Relaxed surfaces of RbMg6AlGe3O14FH (P-1)

Miller indices refer to the conventional cell with roughly a = 5.3 Å, b = 9.2 Å, c = 13.5 Å, alpha = 89.9°, beta = 82.6°, gamma = 90.0°. A slab's termination, or an adsorbate's site, needn't be the most stable one. Unless it was free, the lattice is the bulk crystal's, which may come from another functional.

A (001) slab (2 Al, 2 F, 6 Ge, 2 H, 12 Mg, 28 O and 2 Rb atoms), relaxed in r2SCAN:
54
Lattice="5.3197 0 0 -0.0055 9.218 0 0 0 29.1841" pbc="T T F"
Rb 3.986 7.016 8.29
O 0.892 6.936 9.839
O 0.246 0.458 9.906
O 3.415 2.32 9.948
O 0.214 4.216 9.885
O 2.891 5.047 9.894
O 2.904 8.807 9.907
Ge 4 0.762 10.552
Ge 3.969 3.836 10.579
Ge 1.302 5.424 10.562
Al 1.326 8.489 10.572
H 1.345 2.256 11.382
O 3.978 0.781 12.305
O 1.321 2.329 12.341
O 3.977 3.889 12.313
O 1.315 5.4 12.299
O 1.316 8.436 12.308
F 3.975 6.91 12.423
Mg 0.449 0.75 13.351
Mg 3.089 2.301 13.386
Mg 0.441 3.845 13.389
Mg 3.086 5.401 13.415
Mg 0.441 6.967 13.388
Mg 3.054 8.471 13.377
O 2.215 0.785 14.597
O 4.862 2.334 14.583
O 2.2 3.862 14.593
O 4.865 5.384 14.591
O 2.203 6.913 14.601
O 4.849 8.461 14.587
Mg 4.011 0.775 15.807
Mg 1.304 2.279 15.797
Mg 3.979 3.845 15.769
Mg 1.304 5.402 15.795
Mg 3.976 6.945 15.798
Mg 1.296 8.496 15.833
F 3.09 2.337 16.761
O 0.425 6.917 16.843
O 0.429 0.81 16.876
O 0.43 3.846 16.885
O 3.088 5.358 16.871
O 3.087 8.465 16.879
H 0.401 6.991 17.802
Al 0.419 0.757 18.612
Ge 0.443 3.822 18.622
Ge 3.096 5.41 18.605
Ge 3.065 8.485 18.632
O 3.65 6.926 19.236
O 4.16 0.44 19.277
O 0.854 2.311 19.345
O 4.174 4.199 19.29
O 1.531 5.03 19.299
O 1.499 8.788 19.278
Rb 3.078 2.231 20.894

A (12-1) slab (8 Al, 8 F, 24 Ge, 8 H, 48 Mg, 112 O and 8 Rb atoms), relaxed in r2SCAN:
216
Lattice="14.0814 0 0 -5.3263 14.1727 0 0 0 29.3965" pbc="T T F"
O 12.131 3.539 7.925
O 2.542 5.882 8.109
O 4.626 13.142 8.336
H 10.632 5.496 8.472
Mg 4.126 7.067 8.56
O 5.7 8.237 8.602
F 8.929 10.277 8.611
O -0.4 6.001 8.759
Mg 7.294 9.359 8.766
O 7.909 3.265 8.95
Ge -0.872 4.326 8.91
Ge 2.272 4.415 8.928
Al 6.143 12.536 8.915
O 0.844 3.518 8.965
O 10.692 6.268 9.039
Mg 1.132 7.19 8.993
Rb 5.641 1.552 9.124
O 2.796 8.463 9.141
O -1.304 13.221 9.101
O 6.109 10.89 9.242
Mg 4.492 9.625 9.326
Mg -1.785 7.263 9.528
Ge 3.398 12.76 9.466
O 7.122 13.703 9.591
Rb 10.423 2.251 9.681
O -0.138 8.575 9.698
O 3.119 11.112 9.702
O -4.242 13.598 9.725
O 3.582 3.743 9.774
Mg 1.446 9.835 9.844
O 7.709 6.167 9.858
H -0.188 12.069 9.887
Ge 7.651 4.43 10.136
Mg 9.377 7.251 10.069
O -3.108 8.699 10.246
Ge -2.594 13.079 10.172
Mg -1.482 9.994 10.337
O 0.16 11.248 10.319
O 2.807 14.059 10.316
O 4.494 6.406 10.362
Mg 6.289 7.392 10.502
Mg 9.613 10.191 10.545
O -1.308 4.011 10.647
O 7.864 8.882 10.639
Ge 8.432 13.312 10.693
O -2.833 11.431 10.812
Al 4.554 4.758 10.922
F 1.573 6.679 10.887
O 6.136 4.112 11.019
Mg 3.226 7.813 11.181
O 4.813 9.235 11.275
Mg 6.558 10.429 11.335
O 8.238 11.678 11.309
O 8.884 4.154 11.469
O -1.476 6.79 11.516
O 5.805 0.184 11.551
O -2.407 14.164 11.607
Mg 0.175 8.003 11.731
O 1.877 9.377 11.787
F 5.185 11.846 11.923
O 13.622 0.3 12.028
Ge -1.424 5.108 12
Mg 3.489 10.674 11.985
Al 2.059 13.811 11.961
O 9.612 6.956 12.069
Rb 1.533 2.572 12.151
Mg -2.826 8.209 12.214
O -1.142 9.571 12.327
Mg 0.524 10.981 12.386
O 3.75 4.584 12.458
O 6.541 7.272 12.546
O 2.234 12.163 12.485
Ge -0.908 14.013 12.522
Ge 9.565 5.285 12.583
Mg 8.255 8.397 12.694
O 9.884 9.732 12.819
O 11.195 4.735 12.947
H 6.559 6.383 12.909
Mg -2.507 11.091 12.884
O 10.957 0.73 13.017
O 8.17 0.77 13.014
O -0.085 4.8 13.046
O 3.559 7.422 13.134
O -0.835 12.344 13.084
H -3.727 13.322 13.147
Mg 5.213 8.64 13.282
O 6.884 9.999 13.336
Ge 12.564 0.174 13.433
Mg 8.601 11.29 13.385
O 0.537 7.611 13.642
O -3.854 12.466 13.569
O 4.405 1.058 13.737
Rb 6.456 3.034 13.692
Ge 3.569 5.759 13.712
Mg 2.15 8.811 13.856
O 3.905 10.22 13.932
Ge 9.525 0.453 14.02
Mg 5.543 11.532 14.01
O 8.581 5.213 14.066
O 7.216 12.721 14.063
Al 0.552 5.953 14.198
F -2.491 7.949 14.171
Mg -0.771 9.058 14.324
O 0.876 10.432 14.429
Mg 2.526 11.757 14.517
O 13.127 1.319 14.632
O 1.864 1.414 14.742
O 2.17 5.441 14.655
O 8.557 8.034 14.737
O 4.232 12.994 14.66
O 4.988 5.536 14.765
Mg 10.263 9.271 14.879
O -2.168 10.596 14.968
Mg -0.521 11.97 15.072
Al 3.482 0.902 15.198
F 1.198 13.078 15.226
O 9.534 1.643 15.331
O 5.573 8.307 15.333
Ge 8.591 6.403 15.377
Mg 7.246 9.496 15.387
O 8.884 10.808 15.465
Mg -3.442 12.217 15.541
Ge 0.465 1.096 15.684
Rb 11.66 3.821 15.705
O -0.371 5.797 15.66
O 2.562 8.562 15.828
O -1.829 13.417 15.754
Ge 5.551 6.681 15.964
Mg 4.188 9.738 16.012
O 5.905 11.029 16.06
Mg 7.576 12.388 16.114
H 2.435 7.706 16.249
O -0.457 8.683 16.312
O -4.852 13.606 16.262
O 4.119 2.055 16.351
O 6.92 2.12 16.45
O 7.158 6.125 16.38
O 9.945 6.085 16.382
H 11.556 0.472 16.487
Mg 1.215 9.937 16.513
O 2.905 11.296 16.578
Mg 4.534 12.63 16.703
Ge 8.551 1.57 16.813
O 0.284 2.272 16.938
Ge -0.385 7.015 16.875
O 10.555 8.865 16.911
O 6.248 13.756 16.851
Mg -1.816 10.047 17.01
O -0.15 11.457 17.07
Rb 2.501 4.283 17.245
Mg 1.534 12.819 17.182
O 3.177 14.072 17.328
Ge 5.458 1.747 17.397
O 4.494 6.555 17.369
Al 10.73 7.216 17.436
Mg 9.3 10.354 17.411
F 7.604 9.182 17.474
O -3.169 11.651 17.61
Mg -1.467 13.025 17.666
O -1.771 6.671 17.846
O 1.114 6.863 17.789
O 5.51 0.065 17.88
O 9.232 2.701 17.927
O 4.551 9.35 18.088
Mg 6.231 10.599 18.062
O 7.976 11.793 18.122
Mg -4.519 13.215 18.215
O 11.979 2.743 18.378
F 2.461 0.176 18.51
Al -0.52 2.097 18.475
O 1.541 9.597 18.585
O 5.342 2.844 18.75
Ge 4.357 7.715 18.704
O 4.925 12.146 18.757
Mg 3.176 10.837 18.852
Mg 6.5 13.636 18.894
O 13.621 0.449 19.034
O 9.982 6.968 19.081
O -1.452 9.78 19.078
Mg 0.189 11.034 19.06
Ge 1.302 7.949 19.225
O 1.816 12.328 19.151
Ge 10.465 2.425 19.261
Mg 3.412 13.777 19.327
O 10.406 0.688 19.539
H -1.104 8.959 19.51
O 0.452 3.112 19.622
Mg -2.738 11.193 19.552
Rb 7.692 4.605 19.716
O 2.95 7.429 19.672
O 9.67 9.916 19.694
O -1.154 12.453 19.699
O 5.667 7.325 19.805
Ge 9.391 8.268 19.93
Mg 0.493 13.764 19.869
Mg 8.297 11.403 20.071
O 6.68 10.137 20.155
Rb -1.607 5.303 20.273
O 0.011 7.807 20.296
O -4.088 12.565 20.256
O 7.424 0.587 20.358
O 3.19 3.337 20.431
O 10.206 3.59 20.447
Mg -2.424 13.838 20.404
Ge 1.762 2.44 20.469
Ge 4.906 2.53 20.486
Al 6.646 8.491 20.482
O 4.434 0.854 20.638
Mg 5.495 11.668 20.63
F 3.86 10.751 20.785
O 7.089 12.791 20.794
Mg 8.663 13.961 20.837
H 7.483 1.359 20.925
O 8.163 7.886 21.061
O 1.492 0.973 21.288
O 5.984 3.316 21.471

A (12-1) slab (8 Al, 8 F, 24 Ge, 8 H, 48 Mg, 112 O and 8 Rb atoms), relaxed in r2SCAN:
216
Lattice="14.0814 0 0 -5.3263 14.1727 0 0 0 29.1784" pbc="T T F"
O 2.639 6.154 7.667
O 1.737 11.778 7.981
O -0.504 6.36 8.211
O 4.475 13.156 8.159
O 0.939 3.84 8.341
H 10.399 5.755 8.3
Mg 4.188 7.3 8.316
Mg 1.164 7.58 8.502
O 5.752 8.429 8.455
F 9.02 10.388 8.516
Ge 2.447 4.735 8.587
Mg 7.337 9.573 8.644
O 8.073 3.393 8.808
Rb 5.76 1.376 8.869
O 10.645 6.489 8.86
Ge 2.929 12.607 8.866
O 2.809 8.593 8.989
Al 5.839 12.677 9.038
O -1.456 13.433 9.037
Ge -0.251 4.92 9.053
Mg 4.569 9.841 9.226
O 6.206 11.04 9.244
Mg -1.854 7.546 9.274
O 3.654 3.884 9.393
O -0.113 8.74 9.486
Mg 1.539 10.278 9.456
O 7.709 6.288 9.7
O -4.363 13.777 9.746
O 6.891 13.816 9.738
Mg 9.324 7.442 9.945
O 3.407 11.234 9.911
H -0.137 12.221 9.857
Ge 7.674 4.551 9.959
F 1.353 5.723 10.007
O 2.609 13.917 9.99
Rb 9.974 1.848 10.146
O 4.445 6.515 10.109
O -3.091 8.874 10.114
Ge -2.694 13.251 10.149
Mg -1.498 10.217 10.207
O -1.228 4.231 10.276
Mg 6.286 7.55 10.342
O 0.109 11.399 10.332
O 7.925 8.975 10.515
Mg 9.607 10.346 10.453
Al 4.57 4.853 10.637
Ge 8.307 13.42 10.692
O 6.139 4.202 10.783
O -2.88 11.582 10.764
Mg 3.328 8.055 10.968
O -1.407 6.897 11.206
O 4.93 9.255 11.152
Mg 6.596 10.525 11.25
O 8.25 11.77 11.294
O 8.802 4.257 11.394
O 5.797 0.304 11.538
Mg 0.145 8.295 11.524
O 2.893 0.085 11.639
O 1.881 9.4 11.615
Al 2.07 13.784 11.657
Ge -1.418 5.26 11.79
Mg 3.523 10.84 11.827
O 9.657 7.038 11.918
F 5.295 11.906 11.97
O 13.622 0.384 12.069
O 3.709 4.628 12.136
Mg -2.824 8.345 12.054
Rb 1.652 2.568 12.243
O -1.166 9.668 12.193
Mg 0.529 11.08 12.295
Ge 9.582 5.378 12.442
O 6.577 7.299 12.378
O 2.189 12.223 12.443
Ge -0.897 14.08 12.499
O 8.307 0.763 12.648
O 11.232 4.744 12.634
Mg 8.268 8.461 12.584
O -0.043 4.867 12.729
H 6.561 6.398 12.711
O 9.9 9.791 12.729
Mg -2.519 11.181 12.816
O 3.551 7.442 12.877
O 10.996 0.821 13.042
Mg 5.231 8.677 13.115
O -0.849 12.409 13.054
H -3.732 13.369 13.134
O 6.925 10.011 13.246
Mg 8.613 11.334 13.337
Rb 6.557 2.983 13.438
Ge 3.572 5.776 13.425
O 0.531 7.637 13.371
Ge 12.577 0.218 13.471
Mg 2.167 8.848 13.643
O -3.854 12.521 13.575
O 4.396 1.08 13.778
O 3.898 10.228 13.782
Ge 9.476 0.429 13.858
Mg 5.549 11.543 13.928
O 8.81 5.225 14.021
Al 0.565 5.993 13.953
F -2.463 7.948 13.967
O 7.224 12.752 14.054
Mg -0.766 9.076 14.177
O 0.862 10.431 14.304
O 2.171 5.418 14.358
Mg 2.505 11.765 14.406
O 4.988 5.516 14.468
O 8.591 8.024 14.616
O 4.198 13.004 14.562
O 13.127 1.339 14.711
O 1.863 1.437 14.821
Mg 10.284 9.263 14.773
O -2.155 10.597 14.874
Mg -0.526 11.952 15.001
O 5.565 8.276 15.125
Al 3.469 0.862 15.225
O 9.305 1.63 15.158
F 1.171 13.08 15.212
Ge 8.639 6.426 15.32
Mg 7.24 9.485 15.25
O -0.362 5.775 15.401
O 8.891 10.8 15.397
Mg -3.459 12.18 15.536
O 2.561 8.507 15.603
Rb 11.558 3.872 15.741
Ge 5.538 6.637 15.707
Ge 0.462 1.079 15.753
Mg 4.176 9.694 15.841
O -1.824 13.391 15.808
O 5.864 11.017 15.932
H 2.44 7.659 16.044
O 7.119 6.034 16.136
O -0.444 8.619 16.125
Mg 7.558 12.351 16.063
O -4.843 13.586 16.301
O 4.077 1.988 16.449
Mg 1.226 9.847 16.362
O 2.889 11.237 16.449
H 11.555 0.457 16.468
O 6.884 2.111 16.544
O 9.808 6.093 16.531
Mg 4.521 12.567 16.594
Ge 8.534 1.477 16.737
Ge -0.396 6.948 16.679
O 10.6 8.805 16.736
O 6.212 13.729 16.8
Rb 2.382 4.287 16.935
Mg -1.822 9.948 16.883
O 0.325 2.227 17.042
O -0.127 11.359 16.986
O 4.493 6.471 17.11
Mg 1.531 12.683 17.125
F 7.494 9.121 17.209
O 3.132 13.99 17.26
Ge 5.452 1.595 17.388
Mg 9.266 10.188 17.351
O 1.141 6.771 17.54
Al 10.719 7.244 17.521
O -1.763 6.551 17.641
O -3.174 11.628 17.564
Mg -1.437 12.733 17.654
O 9.313 2.599 17.785
O 4.539 9.257 17.885
Mg 6.193 10.503 17.928
O 7.859 11.773 18.026
O 0.114 14.13 17.972
Mg -4.62 12.973 18.21
O 11.976 2.653 18.396
O 1.587 9.446 18.414
Al -0.536 2.003 18.542
Ge 4.482 7.608 18.487
Mg 3.182 10.682 18.725
O 4.864 12.052 18.663
O -1.401 9.629 18.847
Mg 6.503 13.478 18.837
O 5.262 2.624 18.903
Rb 8.141 5.007 19.032
Ge 1.402 7.776 19.03
Mg 0.205 10.811 18.971
O 13.67 0.34 19.07
O 1.799 12.154 19.065
F 2.681 1.132 19.171
Ge 10.441 2.304 19.219
O 10.18 7.111 19.189
Mg 3.465 13.586 19.233
H -1.156 8.807 19.322
O 9.382 9.794 19.267
O 5.898 7.212 19.44
O 3.071 7.251 19.432
O 10.407 0.567 19.479
Mg -2.832 10.75 19.723
O -1.179 12.287 19.692
O 0.38 2.971 19.786
O 6.583 9.988 19.935
Mg 0.562 13.482 19.904
Mg 8.22 11.187 19.952
Ge 4.285 1.935 20.125
O 0.163 7.595 20.141
Al 6.95 8.351 20.14
O -4.101 12.435 20.19
O 7.47 0.366 20.318
Rb -1.726 5.479 20.31
Ge 9.86 8.421 20.312
O 10.042 3.462 20.37
Mg 5.452 11.455 20.535
Ge 1.587 2.12 20.591
F 3.769 10.64 20.663
O 7.037 12.599 20.723
Mg -2.456 13.448 20.676
O 3.095 3.015 20.837
H 7.717 1.101 20.879
Mg 8.601 13.728 20.862
O 4.538 0.495 20.968
O 8.314 7.872 21.019
O -3.03 9.25 21.198
O 1.395 0.701 21.511

A (-121) slab (8 Al, 8 F, 24 Ge, 8 H, 48 Mg, 112 O and 8 Rb atoms), relaxed in r2SCAN:
216
Lattice="14.0731 0 0 5.3611 14.1596 0 0 0 29.1891" pbc="T T F"
O 7.39 9.466 7.799
O 6.459 2.62 7.882
H 12.747 2.33 8.235
O 4.512 9.795 8.244
Mg 4.935 3.803 8.331
O 9.522 2.738 8.433
O 3.373 4.981 8.468
F 14.192 6.948 8.499
Al 6.524 1.125 8.637
Mg 15.832 6.078 8.638
Rb 8.605 11.896 8.555
Mg 7.852 3.937 8.724
O 12.526 3.064 8.804
O 8.031 0.329 8.927
Ge 6.184 9.358 8.922
O 6.632 14.039 8.88
O 6.256 5.147 9.012
O 10.431 9.84 9.034
Ge 17.251 9.276 9.15
Mg 4.615 6.345 9.223
O 2.956 7.59 9.226
Ge 9.419 1.279 9.255
Mg 10.918 4.02 9.372
O 5.255 0.403 9.504
O 9.2 5.256 9.487
O 1.409 2.834 9.676
Mg 7.594 6.594 9.668
O 5.887 7.79 9.717
O 13.368 10.275 9.709
O 16.179 10.412 9.74
H 9.256 8.72 9.786
Ge 1.401 1.114 10.004
Mg 13.825 3.981 9.956
O 12.184 5.402 10.122
Ge 11.75 9.748 10.07
O 4.562 3.059 10.18
Mg 10.566 6.704 10.204
O 8.928 7.919 10.275
O 6.093 10.534 10.272
Mg 2.779 4.132 10.373
Rb 18.29 12.733 10.401
O 10.427 0.659 10.453
O 15.276 5.516 10.495
Mg 13.561 6.903 10.467
F 7.537 3.279 10.624
Ge 4.468 1.395 10.729
Al 14.725 9.937 10.719
O 11.912 8.1 10.766
Mg 5.884 4.505 10.999
O 2.875 0.876 11.099
O 4.231 5.824 11.141
O 14.246 0.839 11.291
O 10.518 3.401 11.281
Mg 16.526 7.055 11.289
O 14.923 8.284 11.255
Mg 8.923 4.647 11.497
O 11.432 10.827 11.541
O 8.541 10.988 11.481
O 7.222 5.99 11.645
Mg 5.55 7.356 11.78
F 3.833 8.455 11.849
Ge 6.911 10.405 11.82
Al 10.593 1.78 11.891
O 13.537 3.595 11.913
Rb 12.939 13.213 11.943
Mg 11.885 4.827 12.055
O 14.771 11.06 12.076
O 5.45 1.204 12.19
O 10.202 6.18 12.203
Mg 8.573 7.557 12.278
O 2.542 3.881 12.387
O 6.892 8.766 12.437
Ge 9.959 10.577 12.421
Ge 13.603 1.935 12.489
Mg 14.881 4.994 12.642
O 13.243 6.344 12.725
O 11.996 1.338 12.784
O 9.163 1.411 12.84
H 2.459 2.995 12.751
Mg 11.604 7.7 12.784
O 5.563 4.01 12.929
O 6.164 11.534 12.88
O 9.892 8.946 13.03
O 17.462 11.514 12.989
Mg 3.86 5.255 13.145
H 12.891 9.919 13.103
O 16.261 6.587 13.248
Mg 14.56 7.905 13.277
Ge 15.89 10.947 13.394
Ge 5.5 2.375 13.511
O 8.529 4.188 13.462
O 12.905 9.066 13.549
Mg 6.882 5.473 13.69
O 9.957 11.794 13.707
Rb 7.73 13.806 13.729
O 5.2 6.794 13.763
O 14.572 1.825 13.921
Mg 3.535 8.142 13.927
Ge 8.549 2.529 14.003
F 11.525 4.524 14.013
O 15.901 9.317 14.047
Al 4.821 11.175 13.951
Mg 9.874 5.67 14.194
O 8.212 6.989 14.312
O 6.924 1.979 14.455
O 4.114 2.077 14.524
Mg 6.503 8.35 14.456
O 14.58 4.62 14.63
O 4.854 9.54 14.559
Mg 12.932 5.809 14.733
O 15.32 12.083 14.665
O 12.51 12.181 14.734
O 11.223 7.17 14.877
Mg 9.56 8.49 14.995
O 3.533 4.842 15.142
Al 14.613 2.984 15.238
F 7.909 9.636 15.176
Ge 10.885 11.631 15.186
Mg 15.899 6.018 15.262
O 4.862 12.334 15.268
O 14.235 7.365 15.426
Rb 11.704 0.354 15.46
O 9.478 2.365 15.482
Mg 12.552 8.687 15.499
O 6.53 5.093 15.64
O 10.905 9.971 15.727
Ge 13.934 11.784 15.678
Ge 3.544 3.213 15.795
Mg 4.874 6.255 15.912
O 3.174 7.573 15.941
Mg 15.574 8.905 16.044
H 6.544 4.24 16.086
O 1.972 2.645 16.2
O 9.542 5.213 16.159
O 13.27 2.626 16.309
O 13.871 10.15 16.261
O 10.271 12.749 16.349
Mg 7.83 6.459 16.405
H 16.976 11.165 16.438
O 7.438 12.821 16.405
O 6.191 7.816 16.464
Mg 4.553 9.166 16.547
Ge 5.831 12.225 16.7
Ge 9.475 3.582 16.768
O 12.542 5.393 16.752
O 16.893 10.279 16.802
Mg 10.862 6.603 16.911
O 9.232 7.979 16.986
O 13.984 12.955 16.999
O 4.663 3.099 17.113
Mg 7.549 9.333 17.134
Rb 6.495 0.946 17.246
F 15.602 5.705 17.34
O 5.897 10.565 17.276
Al 8.841 12.38 17.298
Ge 12.523 3.755 17.369
Mg 13.884 6.804 17.409
O 12.213 8.17 17.544
O 8.003 3.332 17.648
O 10.893 3.171 17.708
Mg 10.511 9.512 17.692
O 4.511 5.875 17.934
Mg 2.908 7.105 17.9
O 8.916 10.758 17.908
O 5.188 13.321 17.898
O 15.203 8.335 18.048
O 16.559 13.284 18.09
Mg 13.55 9.655 18.19
O 7.523 6.06 18.423
Al 4.709 4.223 18.47
Ge 14.966 12.765 18.46
F 11.897 10.881 18.565
Mg 5.873 7.256 18.722
O 4.158 8.644 18.694
O 9.007 13.501 18.736
Rb 1.145 1.426 18.788
Mg 16.656 10.028 18.816
O 13.342 3.626 18.917
O 10.506 6.241 18.914
Mg 8.868 7.455 18.985
O 14.872 11.101 19.009
Ge 7.684 4.412 19.119
O 7.25 8.757 19.067
Mg 5.609 10.179 19.234
Ge 18.033 13.045 19.185
O 3.255 3.747 19.449
H 10.178 5.44 19.403
O 6.066 3.885 19.481
O 13.547 6.369 19.472
Mg 11.84 7.565 19.521
O 18.025 11.325 19.513
O 10.234 8.903 19.702
O 14.179 13.756 19.685
Mg 8.516 10.14 19.817
Ge 10.015 12.88 19.934
Ge 2.183 4.884 20.039
O 16.478 6.57 19.963
Mg 14.819 7.814 19.966
O 9.003 4.32 20.155
O 13.178 9.012 20.177
O 12.802 0.12 20.31
Ge 13.25 4.802 20.267
O 11.404 13.831 20.262
O 6.908 11.096 20.385
Mg 11.582 10.223 20.465
Rb 10.829 2.264 20.634
Mg 3.602 8.082 20.551
Al 12.91 13.034 20.552
F 5.242 7.212 20.69
O 16.061 9.179 20.721
O 9.912 11.421 20.756
O 14.922 4.364 20.945
Mg 14.499 10.357 20.858
H 6.688 11.83 20.955
O 12.976 11.54 21.308
O 12.044 4.694 21.39

A (102) slab (6 Al, 6 F, 18 Ge, 6 H, 36 Mg, 84 O and 6 Rb atoms), relaxed in r2SCAN with the first 60 atoms held:
162
Lattice="9.218 0 0 0.0336 16.0703 0 0 0 30.0619" pbc="T T F"
Al 0.768 8.703 12.443
O 6.973 14.301 12.382
Ge 3.803 8.698 12.477
O 2.303 9.012 13.248
Ge 5.473 14.615 13.153
Al 8.508 14.61 13.187
F 2.334 5.667 13.644
H 2.277 15.314 13.636
O 5.356 5.768 13.711
O 8.463 5.772 13.713
O 5.074 8.647 13.715
O 8.728 8.636 13.667
Mg 3.842 4.355 13.841
Mg 6.941 4.375 13.848
O 2.331 2.879 13.915
O 5.38 2.882 13.923
O 8.46 2.884 13.909
Mg 0.775 4.369 13.883
Rb 7.061 10.975 13.936
Mg 0.745 1.352 13.993
Mg 3.845 1.386 14.005
Mg 6.962 1.376 14.004
O 5.071 13.174 14.095
O 8.855 13.169 14.113
O 5.429 16.057 14.13
O 8.469 16.063 14.142
O 2.325 0.039 14.169
O 2.354 12.918 14.589
Ge 5.386 7.207 14.674
Ge 8.495 7.243 14.661
Ge 0.777 13.128 15.401
Ge 3.886 13.163 15.387
O 6.919 7.453 15.473
O 0.803 4.308 15.92
O 3.844 4.314 15.932
O 6.914 4.261 15.893
O 0.418 7.202 15.949
O 4.202 7.197 15.967
O 3.859 1.419 16.138
O 6.908 1.422 16.147
Mg 2.277 2.924 16.058
Mg 5.394 2.915 16.056
Mg 8.494 2.948 16.069
Rb 2.212 9.396 16.126
O 0.779 1.417 16.153
Mg 2.331 15.996 16.214
Mg 5.43 16.016 16.221
Mg 8.498 16.002 16.179
O 4.199 11.724 16.347
O 0.81 14.599 16.348
H 6.995 5.057 16.426
O 0.545 11.734 16.395
O 3.916 14.603 16.351
F 6.939 14.704 16.418
O 6.969 11.359 16.814
Al 0.765 5.761 16.875
Ge 3.8 5.756 16.909
Ge 5.469 11.673 17.585
Al 8.504 11.668 17.618
O 2.3 6.07 17.68
O 6.848 1.278 7.883
Ge 5.275 1.546 8.608
Al 8.12 1.48 9.011
F 2.317 8.343 9.022
O 8.478 8.588 9.221
O 8.899 11.576 9.168
H 2.262 2.126 9.277
O 5.336 8.577 9.26
O 4.886 11.589 9.251
Mg 0.773 7.315 9.534
Mg 3.837 7.281 9.493
Mg 6.924 7.378 9.529
Rb 6.942 13.47 9.531
O 5.045 0.1 9.618
O 8.887 0.085 9.565
O 2.307 3.012 9.646
O 5.37 2.999 9.596
O 8.433 3.015 9.636
O 2.319 5.73 9.61
O 5.378 5.777 9.59
O 8.459 5.798 9.588
Mg 0.763 4.408 9.695
Mg 3.83 4.413 9.698
Mg 6.946 4.472 9.686
Ge 5.325 10.14 10.043
Ge 8.53 10.138 10.04
O 2.364 15.916 10.113
Rb 2.258 12.136 10.67
O 6.919 10.351 10.834
Ge 3.858 0.031 10.935
Ge 0.796 16.068 10.931
O 0.417 10.051 11.398
O 0.814 7.213 11.546
O 6.912 7.2 11.548
O 4.214 10.055 11.46
O 3.829 7.206 11.56
O 3.862 4.311 11.749
O 6.903 4.327 11.739
Mg 2.281 5.891 11.682
Mg 5.383 5.896 11.681
Mg 8.497 5.947 11.693
Mg 2.302 2.87 11.788
Mg 5.386 2.892 11.814
Mg 8.478 2.915 11.799
O 0.775 4.321 11.762
O 0.757 1.481 11.868
O 3.889 1.481 11.891
F 6.928 1.585 11.909
O 0.511 14.691 11.908
O 4.225 14.678 11.882
H 6.967 8.038 12.018
H 2.305 12.333 18.043
Mg 3.853 1.409 18.248
F 2.311 2.716 18.153
O 5.35 2.82 18.171
O 8.482 2.82 18.194
O 5.048 5.693 18.18
O 8.762 5.68 18.154
Mg 0.761 1.386 18.263
Mg 6.937 1.43 18.274
O 2.369 16.044 18.323
O 5.41 16.06 18.313
O 8.498 16.05 18.3
Mg 0.775 14.424 18.369
Mg 3.89 14.475 18.381
Mg 6.992 14.48 18.38
O 2.36 13.171 18.514
O 5.444 13.165 18.501
O 8.459 13.158 18.516
O 5.058 10.316 18.602
O 8.856 10.32 18.663
Ge 5.381 4.27 19.127
Ge 8.476 4.303 19.131
O 2.353 10.02 19.228
Rb 7.014 8.235 19.392
O 6.908 4.455 19.949
Ge 0.743 10.233 20.022
Ge 3.948 10.231 20.019
O 0.806 1.286 20.426
O 6.932 1.289 20.416
O 4.194 4.2 20.444
Mg 2.327 15.899 20.375
Mg 5.442 15.958 20.364
Mg 8.509 15.963 20.367
O 3.869 1.302 20.466
O 0.352 4.215 20.497
Rb 2.331 6.901 20.531
Mg 2.349 12.993 20.533
Mg 8.499 13.056 20.528
O 0.813 14.573 20.474
O 3.894 14.594 20.472
O 6.954 14.641 20.452
Mg 5.436 13.09 20.569
H 6.976 2.175 20.785
O 4.387 8.782 20.811
O 0.795 11.783 20.841
O 3.937 11.794 20.802
O 0.373 8.795 20.894
F 6.956 12.028 21.04
Al 1.119 2.821 21.051
Ge 3.964 2.755 21.454
O 2.391 3.023 22.179
